Relaxed crystal structures

Ce(HPO3)2 (P-3m1), relaxed in r2SCAN+rVV10:
{"group": "P-3m1", "cell": {"a": 5.748, "c": 5.186}, "sites": [["Ce", "1a", 0, 0, 0], ["H", "2d", "1/3", "2/3", 0.4056], ["P", "2d", "1/3", "2/3", 0.6755], ["O", "6i", 0.1867, 0.8133, 0.7616]]}

Ag2PO3 (P-31m), relaxed in r2SCAN+rVV10:
{"group": "P-31m", "cell": {"a": 5.389, "c": 6.176}, "sites": [["Ag", "2c", "1/3", "2/3", 0], ["Ag", "2d", "1/3", "2/3", 0.5], ["P", "2e", 0, 0, 0.1805], ["O", "6k", 0.2741, 0, 0.2502]]}

EuPO3 (P312), relaxed in r2SCAN+rVV10:
{"group": "P312", "cell": {"a": 5.468, "c": 6.012}, "sites": [["Eu", "1c", "1/3", "2/3", 0], ["Eu", "1f", "2/3", "1/3", 0.5], ["P", "2g", 0, 0, 0.182], ["O", "6l", 0.2678, 0.9957, 0.2515]]}

BaCaP2O6 (P312), relaxed in r2SCAN+rVV10:
{"group": "P312", "cell": {"a": 5.415, "c": 6.262}, "sites": [["Ca", "1c", "1/3", "2/3", 0], ["Ba", "1f", "2/3", "1/3", 0.5], ["P", "2g", 0, 0, 0.1725], ["O", "6l", 0.2431, 0.9489, 0.2393]]}

BaCaP2O6 (P312), relaxed in r2SCAN+rVV10:
{"group": "P312", "cell": {"a": 5.527, "c": 5.89}, "sites": [["Ba", "1c", "1/3", "2/3", 0], ["Ca", "1f", "2/3", "1/3", 0.5], ["P", "2g", 0, 0, 0.1899], ["O", "6l", 0.2876, 0.0467, 0.2587]]}

BaYbP2O6 (P312), relaxed in r2SCAN+rVV10:
{"group": "P312", "cell": {"a": 5.439, "c": 6.218}, "sites": [["Yb", "1c", "1/3", "2/3", 0], ["Ba", "1f", "2/3", "1/3", 0.5], ["P", "2g", 0, 0, 0.1742], ["O", "6l", 0.2378, 0.9431, 0.243]]}

AgCaPO4 (P3m1), relaxed in r2SCAN+rVV10:
{"group": "P3m1", "cell": {"a": 5.592, "c": 6.61}, "sites": [["Ca", "1a", 0, 0, 0], ["Ag", "1a", 0, 0, 0.4846], ["Ca", "1b", "1/3", "2/3", 0.8357], ["Ag", "1c", "2/3", "1/3", 0.1427], ["P", "1b", "1/3", "2/3", 0.2837], ["P", "1c", "2/3", "1/3", 0.6974], ["O", "1b", "1/3", "2/3", 0.5116], ["O", "1c", "2/3", "1/3", 0.472], ["O", "3d", 0.1868, 0.8132, 0.1903], ["O", "3d", 0.8159, 0.1841, 0.7871]]}

NaCaPO4 (P3m1), relaxed in r2SCAN+rVV10:
{"group": "P3m1", "cell": {"a": 5.564, "c": 6.63}, "sites": [["Ca", "1a", 0, 0, 0], ["Na", "1a", 0, 0, 0.487], ["Ca", "1b", "1/3", "2/3", 0.8352], ["Na", "1c", "2/3", "1/3", 0.1574], ["P", "1b", "1/3", "2/3", 0.2838], ["P", "1c", "2/3", "1/3", 0.7004], ["O", "1b", "1/3", "2/3", 0.5117], ["O", "1c", "2/3", "1/3", 0.4759], ["O", "3d", 0.1859, 0.8141, 0.1924], ["O", "3d", 0.8158, 0.1842, 0.7918]]}
